Relaxed surfaces of Sc3CuO (Pm-3m)

Miller indices refer to the conventional cell with roughly a = 4.3 Å. A slab's termination, or an adsorbate's site, needn't be the most stable one. Unless it was free, the lattice is the bulk crystal's, which may come from another functional.

A (110) slab (5 Cu, 5 O and 15 Sc atoms), relaxed in r2SCAN+rVV10 with the first 13 atoms held:
25
Lattice="4.3095 0 0 0 6.0945 0 0 0 30.1362" pbc="T T F"
Cu 0 0 12.021
Sc 0 3.047 12.021
O 2.155 3.047 12.021
Sc 2.155 1.524 13.544
Sc 2.155 4.571 13.544
Sc 0 0 15.068
O 2.155 0 15.068
Cu 0 3.047 15.068
Sc 2.155 1.524 16.592
Sc 2.155 4.571 16.592
Cu 0 0 18.115
Sc 0 3.047 18.115
O 2.155 3.047 18.115
Sc 2.155 2.184 7.926
O 2.155 0.105 8.928
Sc 0 6.052 8.872
Cu 0 2.862 9.247
Sc 2.155 4.38 10.269
Sc 2.155 1.261 10.705
Sc 2.155 1.261 19.431
Sc 2.155 4.38 19.867
Cu 0 2.862 20.89
O 2.155 0.105 21.208
Sc 0 6.052 21.264
Sc 2.155 2.184 22.21

A (100) slab (4 Cu, 4 O and 12 Sc atoms), relaxed in r2SCAN+rVV10 with the first 10 atoms held:
20
Lattice="4.3095 0 0 0 4.3095 0 0 0 29.9831" pbc="T T F"
Cu 0 0 11.759
Sc 2.155 2.155 11.759
Sc 2.155 0 13.914
Sc 0 2.155 13.914
O 2.155 2.155 13.914
Cu 0 0 16.069
Sc 2.155 2.155 16.069
Sc 2.155 0 18.224
Sc 0 2.155 18.224
O 2.155 2.155 18.224
Sc 2.155 2.155 7.422
Cu 0 0 7.926
Sc 2.155 0 9.63
Sc 0 2.155 9.63
O 2.155 2.155 9.615
Cu 0 0 20.43
Sc 2.155 2.155 20.377
Sc 2.155 0 22.503
Sc 0 2.155 22.503
O 2.155 2.155 22.573
